Relaxed structures: Fm-3m ThP(100) on Pm-3m NdCd(110)

6 cells of ThP(100) on 5 of NdCd(110), with [01-3] along [1-1-2]; the film is strained by +3.2% and −2.7% in the plane and +0.2% along its normal. The learned potential PET-MAD placed the film on the substrate, for up to three pairs of terminations. DFT then relaxed up to 6 Å on each side of the interface, with the rest of the substrate held and the rest of the film rigid, and the same atoms of each slab alone.

The interface (25 Cd, 25 Nd, 24 P and 24 Th atoms), relaxed in r2SCAN+rVV10:
98
Lattice="-7.6454 5.4061 0 -3.8227 -10.8122 0 0 0 36" pbc="T T F"
Nd -7.648 -5.408 6.524
Nd -3.825 -5.407 6.524
Nd -7.648 -0.002 6.524
Nd -3.825 -0.002 6.524
Nd -0.003 -0.002 6.524
Cd -5.733 -8.108 6.825
Cd -9.556 -2.701 6.825
Cd -5.733 -2.701 6.825
Cd -1.91 -2.701 6.825
Cd -5.733 2.705 6.825
Cd -9.552 -5.402 9.214
Cd -5.729 -5.402 9.214
Cd -9.552 0.004 9.214
Cd -5.729 0.004 9.214
Cd -1.906 0.004 9.214
Nd -3.829 -8.111 9.529
Nd -7.652 -2.705 9.529
Nd -3.83 -2.705 9.529
Nd -7.652 2.701 9.529
Nd -3.829 2.701 9.529
Cd -5.734 -8.109 12.24
Nd -7.645 -5.406 12.24
Nd -3.823 -5.406 12.24
Cd -9.557 -2.703 12.24
Cd -5.734 -2.703 12.24
Cd -1.911 -2.703 12.24
Nd -7.645 0 12.24
Nd -3.823 0 12.24
Nd 0 0 12.24
Cd -5.734 2.703 12.24
Nd -3.863 2.644 14.833
Nd -7.611 2.754 14.833
Nd -3.752 -8.12 14.94
Cd -1.919 -0.006 14.92
Cd -5.823 -5.528 15.001
Cd -9.477 -5.413 14.97
Nd -7.635 -2.717 15.028
Nd -3.894 -2.715 14.957
Cd -5.807 -0.001 14.969
Cd -9.469 0.095 14.998
Cd -5.791 -8.076 17.343
Cd -1.851 -2.785 17.352
Cd -5.743 2.662 17.538
Nd -3.679 -0.096 17.647
Nd -0.125 0.06 17.633
Nd -3.835 -5.438 17.713
Cd -5.852 -2.81 17.714
Cd -9.449 -2.656 17.686
Nd -7.848 -5.665 17.843
Nd -7.474 0.19 17.83
P -9.6 -3.833 20.298
P -5.738 -1.712 20.331
P -1.933 -0.06 20.277
Th -4.824 -8.153 20.494
P -7.638 -7.127 20.532
Th -2.873 -2.778 20.496
P -7.703 1.588 20.534
P -3.839 -5.469 20.575
Th -4.782 0.975 20.621
Th -6.734 4.293 20.615
Th -6.603 -4.459 20.662
Th -8.724 -1.086 20.657
P -4.799 -8.184 23.395
Th -9.601 -3.696 23.406
P -2.891 -2.758 23.396
Th -5.735 -1.841 23.412
Th -1.935 -0.064 23.363
P -4.801 0.852 23.441
P -6.713 4.425 23.438
Th -7.654 -7.253 23.453
Th -3.845 -5.471 23.459
P -6.712 -4.548 23.467
P -8.624 -0.988 23.466
Th -7.683 1.715 23.452
Th -4.8 -8.175 26.341
Th -6.712 -4.571 26.341
Th -2.889 -2.768 26.341
Th -8.623 -0.966 26.341
Th -4.8 0.836 26.341
Th -6.712 4.44 26.341
P -7.669 -7.273 26.351
P -3.847 -5.471 26.351
P -9.581 -3.669 26.351
P -5.758 -1.867 26.351
P -1.935 -0.065 26.351
P -7.669 1.737 26.351
Th -7.664 -7.278 29.124
Th -3.841 -5.476 29.124
Th -9.575 -3.674 29.124
Th -5.753 -1.872 29.124
Th -1.93 -0.07 29.124
Th -7.664 1.732 29.124
P -4.796 -8.177 29.335
P -6.707 -4.573 29.335
P -2.885 -2.771 29.335
P -8.619 -0.969 29.335
P -4.796 0.833 29.335
P -6.708 4.437 29.335

The strained slab of Fm-3m ThP(100) alone (24 P and 24 Th atoms), relaxed in r2SCAN+rVV10:
48
Lattice="-7.6454 5.4061 0 -3.8227 -10.8122 0 0 0 22.4" pbc="T T F"
P -7.672 -7.286 6.735
P -3.849 -5.484 6.735
P -9.583 -3.682 6.735
P -5.76 -1.88 6.735
P -1.938 -0.078 6.735
P -7.672 1.724 6.735
Th -4.805 -8.187 6.949
Th -6.716 -4.583 6.949
Th -2.893 -2.781 6.949
Th -8.627 -0.979 6.949
Th -4.805 0.823 6.949
Th -6.716 4.427 6.949
P -4.807 -8.185 9.745
P -6.718 -4.581 9.745
P -2.895 -2.779 9.745
P -8.629 -0.977 9.745
P -4.807 0.825 9.745
P -6.718 4.429 9.745
Th -7.674 -7.284 9.752
Th -3.851 -5.482 9.752
Th -9.585 -3.68 9.752
Th -5.762 -1.878 9.752
Th -1.94 -0.076 9.752
Th -7.674 1.726 9.752
Th -4.806 -8.184 12.648
Th -6.717 -4.58 12.648
Th -2.894 -2.778 12.648
Th -8.629 -0.976 12.648
Th -4.806 0.826 12.648
Th -6.717 4.43 12.648
P -7.675 -7.283 12.658
P -3.852 -5.481 12.658
P -9.586 -3.679 12.658
P -5.763 -1.877 12.658
P -1.941 -0.075 12.658
P -7.675 1.727 12.658
Th -7.67 -7.287 15.43
Th -3.847 -5.485 15.43
Th -9.581 -3.683 15.43
Th -5.758 -1.881 15.43
Th -1.936 -0.079 15.43
Th -7.67 1.723 15.43
P -4.802 -8.187 15.641
P -6.713 -4.583 15.641
P -2.89 -2.781 15.641
P -8.624 -0.979 15.641
P -4.802 0.823 15.641
P -6.713 4.428 15.641
